Relaxed structures from a DFT study of O on Si's site at the stacking fault (4,1) on (0001) in SiC (P63mc); 4H polytype

They can include metastable forms, forms that only their symmetry keeps from distorting, and reference structures, such as a clean host or a free molecule. Many lattices were held, and may come from another functional. Learned potentials proposed many of the starting structures, and made any amorphous part.

A periodic cell with the fault and a point defect at one site (108 C, 1 O and 107 Si atoms), relaxed in r2SCAN:
216
Lattice="9.2277 -5.3276 0 0 10.6552 0 0 0 22.6585" pbc="T T T"
Si 4.613 -2.664 0.002
Si 7.689 -2.664 0
Si 0 0 0
Si 3.075 0 0.001
Si 6.151 0 0.001
Si 1.538 2.664 0
Si 4.614 2.664 0.001
Si 7.69 2.664 0.001
Si 0 5.328 0.001
Si 3.076 5.327 0.001
Si 6.151 5.327 0.001
Si 1.538 7.991 0.001
C 4.613 -2.664 1.894
C 7.689 -2.664 1.893
C 0 0 1.893
C 3.076 0 1.894
C 6.151 0 1.894
C 1.538 2.664 1.894
C 4.614 2.664 1.894
C 7.69 2.663 1.894
C 0 5.328 1.894
C 3.077 5.327 1.894
C 6.152 5.327 1.894
C 1.538 7.991 1.894
Si 6.151 -3.552 2.515
Si 1.538 -0.889 2.516
Si 4.613 -0.888 2.517
Si 7.689 -0.887 2.515
Si 0 1.776 2.515
Si 3.076 1.776 2.516
Si 6.152 1.776 2.517
Si 1.539 4.44 2.516
Si 4.614 4.439 2.517
Si 7.69 4.439 2.516
Si 0 7.103 2.517
Si 3.075 7.103 2.517
C 1.538 -0.889 4.403
C 4.614 -0.888 4.404
C 7.689 -0.887 4.402
C -0.001 1.776 4.402
C 3.077 1.776 4.403
C 6.152 1.776 4.405
C 1.539 4.44 4.403
C 4.614 4.439 4.405
C 7.69 4.438 4.403
C 0 7.103 4.405
C 3.075 7.103 4.405
C 6.15 7.103 4.402
Si 3.076 -1.777 5.034
Si 6.153 -1.777 5.031
Si 1.538 0.887 5.03
Si 4.615 0.888 5.034
Si 7.69 0.889 5.035
Si 0 3.554 5.029
Si 3.076 3.551 5.034
Si 6.152 3.552 5.035
Si 1.538 6.215 5.035
Si 4.613 6.215 5.035
Si 7.688 6.214 5.029
Si 0 8.879 5.034
C 6.155 -1.778 6.923
C 9.227 -1.772 6.919
C 1.537 0.888 6.922
C 4.615 0.888 6.928
C 7.69 0.89 6.929
C 3.076 3.551 6.928
C 6.152 3.552 6.93
C 1.538 6.215 6.93
C 4.612 6.214 6.929
C 7.686 6.214 6.919
C 0.001 8.879 6.928
C 3.077 8.878 6.928
Si 9.221 -3.549 7.529
Si 1.539 -0.888 7.548
Si 4.618 -0.891 7.547
Si 7.69 -0.887 7.549
Si 3.076 1.774 7.548
Si 1.537 4.438 7.548
Si 7.691 4.441 7.548
Si 6.15 7.103 7.549
Si 6.153 1.777 7.556
Si 4.614 4.439 7.554
Si 0 7.104 7.554
Si 3.075 7.102 7.556
C 9.213 -3.544 9.405
C 1.538 -0.884 9.436
C 4.624 -0.894 9.43
C 7.689 -0.884 9.438
C 3.073 1.773 9.436
C 6.154 1.781 9.446
C 1.534 4.433 9.44
C 4.613 4.438 9.443
C 7.693 4.446 9.44
C 0.001 7.105 9.443
C 3.072 7.098 9.446
C 6.148 7.102 9.437
Si 0.006 0.024 10.031
Si 1.52 2.646 10.031
Si 7.68 -2.658 10.059
Si 3.078 -0.001 10.059
Si 6.152 0.004 10.07
Si 4.61 2.661 10.07
Si 7.697 2.674 10.07
Si -0.001 5.327 10.067
Si 3.07 5.316 10.07
Si 6.152 5.328 10.067
Si 1.539 7.996 10.07
Si 4.611 7.989 10.07
C 3.245 -0.098 11.891
C 0.021 0.131 11.916
C 1.435 2.58 11.917
C 7.66 -2.647 11.95
C 6.169 0.014 11.959
C 4.611 2.657 11.96
C 7.719 2.71 11.959
C 0.004 5.324 11.955
C 3.049 5.279 11.959
C 6.157 5.326 11.955
C 1.542 7.997 11.959
C 4.61 7.969 11.959
O 1.273 1.04 12.348
Si 7.673 -4.402 12.589
Si 6.135 -1.766 12.585
Si 9.187 -1.781 12.589
Si 4.619 0.893 12.598
Si 7.708 0.91 12.586
Si 3.043 3.472 12.593
Si 6.155 3.557 12.587
Si 1.535 6.21 12.587
Si 4.603 6.188 12.586
Si 0.052 8.947 12.593
Si 3.074 8.872 12.598
C 7.687 -4.433 14.469
C 6.147 -1.773 14.472
C 9.22 -1.777 14.469
C 4.622 0.889 14.48
C 7.695 0.895 14.471
C 3.068 3.538 14.472
C 6.154 3.553 14.472
C 1.538 6.213 14.472
C 4.61 6.207 14.471
C 0.008 8.893 14.472
C 3.079 8.871 14.48
C 1.542 0.886 14.689
Si 9.224 -3.55 15.109
Si 1.547 -0.892 15.111
Si 4.612 -0.887 15.108
Si 7.686 -0.884 15.102
Si 3.084 1.77 15.112
Si 6.156 1.778 15.106
Si 1.533 4.434 15.102
Si 4.61 4.433 15.1
Si 7.692 4.447 15.102
Si 0.004 7.11 15.099
Si 3.076 7.099 15.106
Si 6.147 7.104 15.102
C 9.216 -3.545 17.011
C 4.613 -0.887 17
C 7.688 -0.886 16.995
C 3.089 1.78 17.015
C 6.156 1.777 16.997
C 1.537 4.437 16.995
C 4.613 4.438 16.993
C 7.691 4.442 16.995
C 0.001 7.105 16.993
C 3.076 7.099 16.997
C 6.148 7.103 16.995
C 1.541 9.753 17.015
Si 7.686 -4.438 17.629
Si 6.151 -1.776 17.625
Si 9.224 -1.774 17.629
Si 1.539 0.887 17.617
Si 4.619 0.888 17.632
Si 7.691 0.889 17.624
Si 3.077 3.552 17.629
Si 6.153 3.552 17.624
Si 1.538 6.214 17.624
Si 4.613 6.213 17.624
Si 0 8.878 17.629
Si 3.078 8.875 17.632
C 3.078 -1.777 19.524
C 6.153 -1.777 19.519
C 1.538 0.888 19.517
C 4.616 0.886 19.524
C 7.69 0.888 19.518
C 0 3.554 19.522
C 3.075 3.554 19.522
C 6.151 3.552 19.518
C 9.225 3.551 19.522
C 1.537 6.216 19.518
C 4.614 6.214 19.518
C 7.687 6.214 19.522
Si 1.538 -0.887 20.141
Si 4.615 -0.889 20.145
Si 7.69 -0.887 20.143
Si 0.001 1.775 20.141
Si 3.075 1.775 20.141
Si 6.152 1.776 20.143
Si 1.537 4.441 20.144
Si 4.613 4.44 20.143
Si 7.688 4.439 20.144
Si 0 7.103 20.143
Si 3.076 7.103 20.143
Si 6.151 7.103 20.143
C 6.151 -3.552 22.03
C 1.538 -0.888 22.029
C 4.614 -0.888 22.031
C 7.689 -0.887 22.03
C 0 1.776 22.029
C 3.076 1.776 22.029
C 6.152 1.776 22.03
C 1.538 4.44 22.03
C 4.614 4.44 22.03
C 7.689 4.439 22.03
C 0 7.103 22.03
C 3.076 7.102 22.03

A periodic cell with the fault and a point defect at one site (108 C, 1 O and 107 Si atoms), relaxed in r2SCAN:
216
Lattice="9.2277 -5.3276 0 0 10.6552 0 0 0 22.6585" pbc="T T T"
Si 7.686 -2.666 0
Si 3.073 -0.002 -0.001
Si 6.148 -0.003 0
Si 9.224 -0.002 0
Si 1.535 2.662 -0.001
Si 4.611 2.662 -0.001
Si 7.686 2.661 -0.001
Si 3.072 5.326 0
Si 6.148 5.326 0
Si 9.224 5.325 -0.001
Si 1.534 7.989 0
Si 4.61 7.989 0.001
C 7.685 -2.666 1.893
C 3.073 -0.002 1.892
C 6.149 -0.003 1.893
C 9.224 -0.003 1.894
C 1.535 2.662 1.892
C 4.613 2.663 1.891
C 7.687 2.661 1.892
C 3.072 5.326 1.893
C 6.149 5.326 1.893
C 9.224 5.325 1.891
C 1.534 7.988 1.893
C 4.61 7.989 1.894
Si 9.224 -3.553 2.512
Si 4.611 -0.891 2.516
Si 7.686 -0.89 2.517
Si 3.076 1.776 2.511
Si 6.15 1.773 2.515
Si 9.224 1.773 2.517
Si 1.535 4.438 2.516
Si 4.611 4.439 2.515
Si 7.686 4.437 2.514
Si 3.072 7.101 2.517
Si 6.148 7.101 2.517
Si 1.535 9.764 2.512
C 9.224 -3.554 4.398
C 4.611 -0.891 4.404
C 7.686 -0.891 4.406
C 3.078 1.777 4.396
C 6.15 1.771 4.402
C 9.224 1.773 4.405
C 1.534 4.438 4.404
C 4.61 4.44 4.402
C 7.685 4.436 4.4
C 3.072 7.102 4.406
C 6.148 7.101 4.405
C 1.534 9.764 4.398
Si 6.148 -1.779 5.037
Si 9.225 -1.779 5.032
Si 1.54 0.889 5.013
Si 4.613 0.886 5.032
Si 7.687 0.884 5.038
Si 6.145 3.547 5.03
Si 9.223 3.55 5.03
Si 3.074 3.551 5.032
Si 1.534 6.214 5.037
Si 4.61 6.215 5.038
Si 7.686 6.211 5.03
Si 3.072 8.878 5.032
C 3.069 -1.772 6.929
C 6.148 -1.78 6.932
C 1.549 0.894 6.894
C 4.614 0.885 6.926
C 7.689 0.881 6.934
C -0.001 3.542 6.93
C 6.14 3.544 6.917
C 3.073 3.554 6.926
C 9.224 3.553 6.924
C 1.533 6.214 6.932
C 4.608 6.218 6.934
C 7.689 6.211 6.924
Si 1.528 -0.866 7.517
Si 0.014 1.755 7.518
Si 3.082 1.779 7.545
Si 7.685 4.436 7.546
Si 4.61 -0.889 7.553
Si 7.691 -0.901 7.556
Si 6.151 1.772 7.556
Si 9.224 1.777 7.556
Si 1.535 4.436 7.553
Si 4.61 4.441 7.556
Si 3.066 7.111 7.556
Si 6.152 7.099 7.556
C 4.605 -0.892 9.441
C 7.712 -0.939 9.444
C 1.514 -0.76 9.403
C 0.099 1.691 9.404
C 3.102 1.791 9.436
C 6.152 1.75 9.445
C 9.219 1.779 9.444
C 7.518 4.34 9.377
C 1.53 4.434 9.441
C 4.592 4.452 9.445
C 3.043 7.148 9.445
C 6.15 7.094 9.444
O 0.263 0.153 9.843
Si 4.607 -2.661 10.073
Si 7.718 -2.746 10.079
Si 3.089 0.036 10.075
Si 6.159 -0.029 10.072
Si 9.226 -0.007 10.073
Si 1.575 2.658 10.075
Si 4.627 2.671 10.07
Si 7.687 2.655 10.084
Si 3.054 5.348 10.072
Si 6.143 5.33 10.084
Si 1.481 8.057 10.079
C 7.692 -2.68 11.959
C 3.074 0.005 11.956
C 6.15 -0.01 11.958
C 9.223 -0.004 11.958
C 1.541 2.661 11.956
C 4.614 2.665 11.958
C 7.682 2.653 11.966
C 3.066 5.333 11.958
C 6.138 5.327 11.966
C 1.525 8.002 11.958
C 4.607 7.99 11.959
C 9.219 5.323 12.17
Si 3.069 -1.771 12.582
Si 6.15 -1.785 12.581
Si 1.537 0.888 12.588
Si 4.614 0.888 12.583
Si 7.685 0.881 12.588
Si 0 3.544 12.582
Si 9.213 3.545 12.592
Si 3.075 3.553 12.584
Si 6.149 3.551 12.589
Si 1.529 6.219 12.581
Si 4.605 6.215 12.588
Si 7.676 6.207 12.592
C 6.148 -1.781 14.47
C 9.224 -1.781 14.47
C 1.543 0.891 14.486
C 4.612 0.887 14.471
C 7.685 0.881 14.475
C 6.147 3.55 14.476
C 9.22 3.539 14.491
C 3.074 3.552 14.472
C 1.531 6.215 14.47
C 4.605 6.216 14.475
C 7.675 6.215 14.492
C 3.069 8.88 14.47
Si 9.223 -3.557 15.104
Si 4.609 -0.89 15.1
Si 7.685 -0.894 15.102
Si 3.076 1.777 15.108
Si 6.148 1.773 15.104
Si 9.221 1.767 15.11
Si 1.534 4.438 15.1
Si 4.61 4.44 15.105
Si 7.685 4.437 15.109
Si 3.068 7.103 15.102
Si 6.141 7.103 15.111
Si 1.531 9.766 15.105
C 9.223 -3.554 16.998
C 4.609 -0.89 16.994
C 7.685 -0.892 16.995
C 3.075 1.776 16.999
C 6.148 1.773 16.997
C 9.222 1.77 17.001
C 1.534 4.437 16.994
C 4.609 4.439 16.997
C 7.684 4.437 17.001
C 3.069 7.102 16.996
C 6.144 7.103 17.002
C 1.533 9.765 16.998
Si 6.146 -1.777 17.626
Si 9.224 -1.779 17.625
Si 1.535 0.886 17.625
Si 4.61 0.886 17.626
Si 7.685 0.883 17.626
Si 6.147 3.549 17.626
Si 9.223 3.548 17.626
Si 3.072 3.55 17.626
Si 1.533 6.212 17.626
Si 4.607 6.214 17.627
Si 7.685 6.214 17.626
Si 3.071 8.878 17.625
C 6.148 -1.778 19.519
C 9.224 -1.778 19.518
C 1.534 0.886 19.518
C 4.61 0.885 19.518
C 7.685 0.885 19.519
C 6.147 3.549 19.519
C 9.224 3.549 19.519
C 3.071 3.55 19.518
C 1.534 6.213 19.518
C 4.609 6.213 19.519
C 7.685 6.214 19.519
C 3.072 8.877 19.518
Si 9.224 -3.554 20.141
Si 4.61 -0.89 20.142
Si 7.686 -0.89 20.142
Si 3.072 1.774 20.141
Si 6.148 1.773 20.142
Si 9.224 1.773 20.142
Si 1.534 4.438 20.142
Si 4.609 4.438 20.142
Si 7.685 4.437 20.142
Si 3.072 7.101 20.142
Si 6.147 7.101 20.142
Si 1.534 9.765 20.141
C 9.224 -3.554 22.028
C 4.61 -0.89 22.029
C 7.686 -0.891 22.028
C 3.073 1.774 22.028
C 6.148 1.773 22.028
C 9.224 1.773 22.028
C 1.534 4.438 22.028
C 4.61 4.438 22.028
C 7.686 4.437 22.028
C 3.072 7.102 22.029
C 6.148 7.101 22.029
C 1.535 9.765 22.028

A periodic cell with the fault and a point defect at one site (108 C, 1 O and 107 Si atoms), relaxed in r2SCAN:
216
Lattice="9.2277 -5.3276 0 0 10.6552 0 0 0 22.6585" pbc="T T T"
Si 9.226 -5.327 0.002
Si 4.612 -2.663 0.002
Si 7.688 -2.663 0.002
Si 3.074 0 0.003
Si 6.148 0 0.002
Si 9.225 0.001 0.002
Si 1.536 2.665 0.002
Si 4.611 2.665 0.002
Si 7.688 2.665 0.002
Si 3.074 5.33 0.002
Si 6.15 5.329 0.002
Si 1.536 7.992 0.003
C 9.221 -5.324 1.896
C 4.605 -2.659 1.897
C 7.683 -2.66 1.895
C 3.068 0.004 1.897
C 6.141 0.002 1.896
C 9.219 0.005 1.896
C 1.531 2.668 1.895
C 4.605 2.668 1.896
C 7.682 2.667 1.895
C 3.068 5.335 1.896
C 6.145 5.332 1.895
C 1.53 7.996 1.897
Si 6.143 -3.547 2.52
Si 9.221 -3.547 2.52
Si 1.529 -0.883 2.524
Si 4.602 -0.885 2.526
Si 7.68 -0.883 2.519
Si 3.067 1.78 2.522
Si 6.143 1.779 2.519
Si 9.219 1.781 2.522
Si 1.53 4.446 2.519
Si 4.604 4.446 2.519
Si 7.682 4.443 2.52
Si 3.067 7.112 2.526
C 6.137 -3.543 4.406
C 9.215 -3.544 4.407
C 1.521 -0.879 4.413
C 4.593 -0.882 4.418
C 7.673 -0.879 4.405
C 3.061 1.782 4.411
C 6.137 1.781 4.405
C 9.215 1.786 4.411
C 1.526 4.449 4.405
C 4.597 4.45 4.405
C 7.676 4.446 4.407
C 3.061 7.118 4.418
Si 7.674 -4.431 5.035
Si 6.135 -1.768 5.041
Si 9.213 -1.764 5.031
Si 1.522 0.894 5.046
Si 4.599 0.896 5.043
Si 7.676 0.897 5.039
Si 3.061 3.559 5.039
Si 6.134 3.558 5.031
Si 9.215 3.562 5.046
Si 1.524 6.224 5.043
Si 4.599 6.226 5.041
Si 3.049 -1.761 5.063
C 7.67 -4.429 6.922
C 6.13 -1.766 6.934
C 9.209 -1.755 6.916
C 1.517 0.9 6.945
C 4.597 0.896 6.935
C 7.674 0.901 6.932
C 3.057 3.558 6.932
C 6.124 3.558 6.916
C 9.207 3.564 6.944
C 1.522 6.226 6.935
C 4.594 6.229 6.934
C 3.031 -1.75 6.98
Si 9.204 -3.542 7.547
Si 7.67 4.455 7.547
Si 6.136 -3.543 7.554
Si 4.593 -0.876 7.567
Si 7.673 -0.877 7.554
Si 1.471 -0.85 7.622
Si 3.061 1.784 7.563
Si 6.136 1.786 7.557
Si 9.213 1.784 7.563
Si 1.52 4.448 7.557
Si 4.595 4.448 7.554
Si 3.055 7.115 7.567
C 6.135 -3.543 9.441
C 9.219 -3.355 9.371
C 7.671 -0.872 9.44
C 6.137 1.771 9.444
C 7.515 4.348 9.372
C 4.591 4.447 9.44
C 1.535 4.455 9.444
C 4.598 -0.885 9.451
C 3.072 1.78 9.451
C 9.222 1.776 9.451
C 3.064 7.114 9.451
C 1.513 -0.874 9.585
Si 4.606 -2.66 10.072
Si 7.675 -2.662 10.061
Si 3.089 0.021 10.105
Si 6.141 0.003 10.072
Si 9.22 -0.003 10.069
Si 1.539 2.668 10.071
Si 4.612 2.671 10.069
Si 7.686 2.66 10.071
Si 3.067 5.334 10.072
Si 6.142 5.339 10.062
Si 1.526 7.969 10.105
O 0.272 10.497 10.298
C 7.706 -2.675 11.944
C 0.113 -0.067 11.893
C 6.169 5.318 11.944
C 4.628 -2.672 11.959
C 3.117 -0.004 11.978
C 6.17 -0.01 11.96
C 1.555 2.656 11.957
C 4.631 2.658 11.959
C 7.705 2.652 11.957
C 0.013 5.315 11.959
C 3.093 5.316 11.96
C 1.562 7.957 11.978
Si 7.734 -4.466 12.501
Si 3.096 -1.788 12.591
Si 6.169 -1.789 12.58
Si 1.591 0.886 12.577
Si 4.645 0.885 12.593
Si 7.706 0.876 12.583
Si 0.014 3.539 12.578
Si 3.094 3.543 12.583
Si 6.17 3.545 12.578
Si 1.556 6.189 12.593
Si 4.633 6.206 12.58
Si 0.028 8.834 12.577
C 7.731 -4.464 14.419
C 3.094 -1.787 14.474
C 6.171 -1.788 14.466
C 1.556 0.876 14.464
C 4.635 0.88 14.477
C 7.706 0.879 14.471
C 0.015 3.541 14.467
C 3.092 3.541 14.471
C 6.169 3.543 14.467
C 1.555 6.2 14.477
C 4.633 6.204 14.466
C 0.019 8.869 14.464
Si 6.18 -3.569 15.077
Si 1.555 -0.898 15.098
Si 4.633 -0.899 15.102
Si 7.706 -0.898 15.099
Si 0.018 1.764 15.088
Si 3.094 1.767 15.102
Si 6.17 1.769 15.104
Si 1.552 4.426 15.104
Si 4.63 4.429 15.099
Si 7.709 4.429 15.088
Si 0.017 7.091 15.102
Si 3.095 7.092 15.102
C 6.171 -3.563 16.978
C 1.55 -0.895 16.991
C 4.627 -0.896 16.993
C 7.702 -0.894 16.992
C 0.011 1.767 16.985
C 3.087 1.768 16.993
C 6.165 1.77 16.995
C 1.549 4.431 16.995
C 4.625 4.432 16.992
C 7.702 4.434 16.985
C 0.012 7.097 16.993
C 3.089 7.095 16.993
Si 7.703 -4.448 17.619
Si 3.087 -1.783 17.622
Si 6.165 -1.786 17.618
Si 1.548 0.881 17.621
Si 4.626 0.881 17.623
Si 7.701 0.882 17.624
Si 0.01 3.543 17.621
Si 3.086 3.545 17.624
Si 6.164 3.547 17.621
Si 1.549 6.208 17.624
Si 4.628 6.208 17.618
Si 0.011 8.874 17.621
C 7.695 -4.443 19.513
C 3.081 -1.779 19.515
C 6.157 -1.781 19.513
C 1.543 0.885 19.515
C 4.619 0.884 19.516
C 7.695 0.884 19.516
C 0.005 3.547 19.515
C 3.081 3.548 19.517
C 6.158 3.549 19.515
C 1.543 6.212 19.516
C 4.621 6.213 19.513
C 0.005 8.876 19.515
Si 6.157 -3.555 20.141
Si 1.542 -0.891 20.141
Si 4.619 -0.892 20.14
Si 7.694 -0.891 20.141
Si 0.004 1.773 20.141
Si 3.08 1.773 20.141
Si 6.156 1.773 20.141
Si 1.542 4.437 20.141
Si 4.619 4.437 20.141
Si 7.694 4.437 20.141
Si 0.005 7.101 20.141
Si 3.081 7.101 20.14
C 6.151 -3.551 22.028
C 1.537 -0.888 22.029
C 4.613 -0.888 22.028
C 7.688 -0.888 22.028
C -0.001 1.776 22.028
C 3.075 1.776 22.029
C 6.151 1.776 22.029
C 1.537 4.44 22.029
C 4.613 4.441 22.028
C 7.689 4.44 22.028
C -0.001 7.104 22.029
C 3.075 7.104 22.028

A periodic cell with the fault and a point defect at one site (108 C, 1 O and 107 Si atoms), relaxed in r2SCAN:
216
Lattice="9.2277 -5.3276 0 0 10.6552 0 0 0 22.6585" pbc="T T T"
Si 4.614 -2.664 0
Si 7.689 -2.665 -0.001
Si 0 0 -0.002
Si 3.076 0 -0.001
Si 6.151 -0.001 0
Si 1.538 2.663 -0.001
Si 4.614 2.663 0
Si 7.69 2.663 -0.001
Si 0 5.326 -0.001
Si 3.076 5.327 0
Si 6.151 5.327 -0.001
Si 1.538 7.991 -0.001
C 4.613 -2.664 1.894
C 7.689 -2.665 1.892
C 0 0 1.891
C 3.077 0 1.892
C 6.151 0 1.893
C 1.538 2.663 1.892
C 4.614 2.664 1.894
C 7.689 2.663 1.892
C 0 5.324 1.891
C 3.076 5.327 1.893
C 6.151 5.328 1.892
C 1.538 7.99 1.892
Si 6.151 -3.552 2.517
Si 1.539 -0.888 2.512
Si 4.613 -0.888 2.517
Si 7.688 -0.889 2.515
Si 0 1.776 2.514
Si 3.076 1.776 2.517
Si 6.151 1.775 2.516
Si 1.539 4.438 2.515
Si 4.614 4.439 2.517
Si 7.689 4.44 2.512
Si 0 7.1 2.511
Si 3.076 7.103 2.516
C 6.151 -3.552 4.405
C 1.538 -0.888 4.397
C 4.612 -0.888 4.406
C 7.686 -0.889 4.402
C 0 1.778 4.4
C 3.076 1.776 4.405
C 6.151 1.775 4.404
C 1.54 4.439 4.402
C 4.614 4.44 4.406
C 7.689 4.44 4.397
C 0 7.097 4.396
C 3.076 7.103 4.404
Si 7.691 -4.439 5.03
Si 6.15 -1.776 5.038
Si 1.536 0.889 5.03
Si 4.612 0.888 5.037
Si 7.688 0.885 5.032
Si 0 3.556 5.03
Si 3.077 3.551 5.038
Si 6.153 3.551 5.032
Si 1.539 6.213 5.032
Si 4.614 6.215 5.037
Si 0 8.872 5.013
Si 3.074 8.879 5.032
C 7.693 -4.442 6.923
C 6.146 -1.777 6.934
C 1.534 0.886 6.923
C 4.611 0.888 6.931
C 7.686 0.884 6.926
C -0.001 3.562 6.917
C 3.081 3.551 6.934
C 6.159 3.551 6.929
C 1.54 6.212 6.926
C 4.615 6.216 6.931
C -0.001 8.861 6.894
C 3.068 8.879 6.929
Si -0.001 1.777 7.546
Si 7.714 4.433 7.517
Si -0.001 7.091 7.545
Si 1.512 9.761 7.517
Si 6.155 -3.554 7.555
Si 4.601 -0.888 7.556
Si 7.686 -0.89 7.556
Si 3.071 1.774 7.556
Si 6.152 1.775 7.553
Si 1.541 4.437 7.556
Si 4.625 4.44 7.556
Si 3.074 7.102 7.553
C 6.159 -3.551 9.444
C 4.558 -0.887 9.444
C 7.668 -0.88 9.444
C 3.068 1.777 9.444
C 6.152 1.78 9.441
C -0.001 1.97 9.377
C 1.559 4.447 9.445
C 4.668 4.441 9.444
C 7.813 4.392 9.403
C -0.001 7.068 9.436
C 3.075 7.108 9.441
C 1.414 9.719 9.403
O 9.226 5.018 9.842
Si 7.683 -2.662 10.083
Si 2.99 0.011 10.079
Si 6.123 0.003 10.073
Si 7.713 2.629 10.075
Si 1.544 2.665 10.083
Si 4.619 2.663 10.072
Si -0.001 5.307 10.07
Si 3.104 5.331 10.073
Si 6.236 5.339 10.079
Si 1.513 7.957 10.075
Si 4.608 7.991 10.072
C 4.611 -2.663 11.958
C 7.683 -2.657 11.966
C 3.06 0 11.958
C 6.143 0.001 11.958
C 1.543 2.67 11.966
C 4.616 2.665 11.958
C 7.694 2.657 11.956
C -0.001 5.321 11.958
C 3.084 5.328 11.958
C 6.167 5.328 11.958
C 1.533 7.985 11.956
C 0 0.004 12.17
Si 7.69 -4.429 12.592
Si 6.147 -1.774 12.588
Si 1.537 0.898 12.592
Si 4.606 0.889 12.581
Si 7.688 0.882 12.583
Si 0 3.549 12.589
Si 3.08 3.554 12.588
Si 6.158 3.55 12.582
Si 1.538 6.21 12.583
Si 4.621 6.216 12.581
Si 0 8.875 12.588
Si 3.068 8.878 12.582
C 7.682 -4.432 14.491
C 6.148 -1.774 14.475
C 1.545 0.896 14.491
C 4.611 0.889 14.47
C 7.689 0.885 14.471
C 0 3.551 14.475
C 3.079 3.554 14.475
C 6.154 3.552 14.47
C 1.538 6.212 14.471
C 4.616 6.216 14.47
C 0 8.868 14.486
C 3.073 8.879 14.47
Si 6.147 -3.548 15.11
Si 1.535 -0.887 15.104
Si 4.61 -0.887 15.102
Si 7.688 -0.89 15.104
Si 0 1.776 15.109
Si 3.08 1.78 15.11
Si 6.152 1.775 15.1
Si 1.539 4.438 15.104
Si 4.617 4.441 15.102
Si 7.692 4.441 15.104
Si 0 7.097 15.108
Si 3.075 7.103 15.1
C 6.148 -3.55 17.001
C 1.538 -0.888 16.998
C 4.612 -0.887 16.995
C 7.689 -0.889 16.997
C 0 1.777 17.001
C 3.079 1.778 17.001
C 6.152 1.775 16.994
C 1.539 4.439 16.997
C 4.615 4.441 16.995
C 7.689 4.439 16.998
C 0 7.099 16.999
C 3.075 7.103 16.994
Si 7.689 -4.439 17.626
Si 3.075 -1.776 17.625
Si 6.15 -1.775 17.626
Si 1.539 0.888 17.626
Si 4.615 0.888 17.626
Si 7.689 0.886 17.626
Si 0 3.552 17.626
Si 3.077 3.553 17.626
Si 6.152 3.551 17.625
Si 1.538 6.214 17.626
Si 4.613 6.216 17.626
Si 0 8.878 17.625
C 7.689 -4.44 19.519
C 3.076 -1.777 19.518
C 6.152 -1.776 19.519
C 1.538 0.888 19.519
C 4.614 0.887 19.519
C 7.689 0.887 19.518
C 0 3.552 19.519
C 3.076 3.552 19.519
C 6.151 3.551 19.518
C 1.539 6.215 19.518
C 4.613 6.215 19.519
C 0 8.879 19.518
Si 6.151 -3.552 20.141
Si 1.538 -0.889 20.141
Si 4.614 -0.889 20.142
Si 7.689 -0.888 20.142
Si 0 1.776 20.141
Si 3.076 1.776 20.141
Si 6.152 1.775 20.142
Si 1.538 4.44 20.142
Si 4.614 4.439 20.142
Si 7.69 4.439 20.141
Si 0 7.103 20.141
Si 3.076 7.103 20.142
C 6.151 -3.552 22.028
C 1.538 -0.889 22.028
C 4.614 -0.888 22.028
C 7.689 -0.889 22.028
C 0 1.776 22.028
C 3.076 1.775 22.028
C 6.152 1.775 22.029
C 1.538 4.439 22.028
C 4.614 4.439 22.028
C 7.689 4.439 22.028
C 0 7.102 22.028
C 3.076 7.103 22.029
